Relaxed structures: P63/mmc WSe2(0001) on C2/c Ta2O5(100)

6 cells of WSe2(0001) on 2 of Ta2O5(100), with [1-100] along [001]; the film is strained by −2.2% and −3.6% in the plane and +1.8% along its normal. The learned potential PET-MAD placed the film on the substrate, for up to three pairs of terminations. DFT then relaxed up to 6 Å on each side of the interface, with the rest of the substrate held and the rest of the film rigid, and the same atoms of each slab alone.

The strained slab of P63/mmc WSe2(0001) alone (48 Se and 24 W atoms), relaxed in r2SCAN+rVV10:
72
Lattice="0 5.5109 0 -9.6756 0 0 0 0 38.4" pbc="T T F"
Se -7.369 1.355 7.423
Se -4.144 1.355 7.423
Se -0.919 1.355 7.423
Se -8.982 4.111 7.423
Se -5.757 4.111 7.423
Se -2.531 4.111 7.423
W -8.982 0.442 9.123
W -5.756 0.442 9.123
W -2.531 0.442 9.123
W -7.369 3.197 9.123
W -4.144 3.197 9.123
W -0.919 3.197 9.123
Se -7.369 1.355 10.822
Se -4.144 1.355 10.822
Se -0.918 1.355 10.822
Se -8.981 4.11 10.822
Se -5.756 4.11 10.822
Se -2.531 4.11 10.822
Se -8.98 2.253 14.125
Se -5.755 2.253 14.125
Se -2.53 2.253 14.125
Se -7.367 5.008 14.125
Se -4.142 5.008 14.125
Se -0.917 5.008 14.125
W -8.98 0.411 15.826
W -5.755 0.411 15.826
W -2.53 0.411 15.826
W -7.367 3.166 15.826
W -4.142 3.166 15.826
W -0.917 3.166 15.826
Se -8.98 2.253 17.526
Se -5.754 2.253 17.526
Se -2.529 2.253 17.526
Se -7.367 5.008 17.526
Se -4.142 5.008 17.526
Se -0.917 5.008 17.526
Se -8.98 0.411 20.786
Se -5.755 0.411 20.786
Se -2.53 0.411 20.786
Se -7.368 3.166 20.786
Se -4.142 3.166 20.786
Se -0.917 3.166 20.786
W -8.98 2.253 22.487
W -5.755 2.253 22.487
W -2.53 2.253 22.487
W -7.368 5.009 22.487
W -4.143 5.009 22.487
W -0.917 5.009 22.487
Se -8.98 0.411 24.187
Se -5.755 0.411 24.187
Se -2.53 0.411 24.187
Se -7.367 3.167 24.187
Se -4.142 3.167 24.187
Se -0.917 3.167 24.187
Se -8.98 2.245 27.517
Se -5.755 2.245 27.517
Se -2.53 2.245 27.517
Se -7.367 5 27.517
Se -4.142 5 27.517
Se -0.917 5 27.517
W -8.98 0.404 29.214
W -5.755 0.404 29.214
W -2.529 0.404 29.214
W -7.367 3.159 29.214
W -4.142 3.159 29.214
W -0.917 3.159 29.214
Se -8.976 2.245 30.917
Se -5.751 2.245 30.917
Se -2.526 2.245 30.917
Se -7.364 5 30.917
Se -4.139 5 30.917
Se -0.914 5 30.917
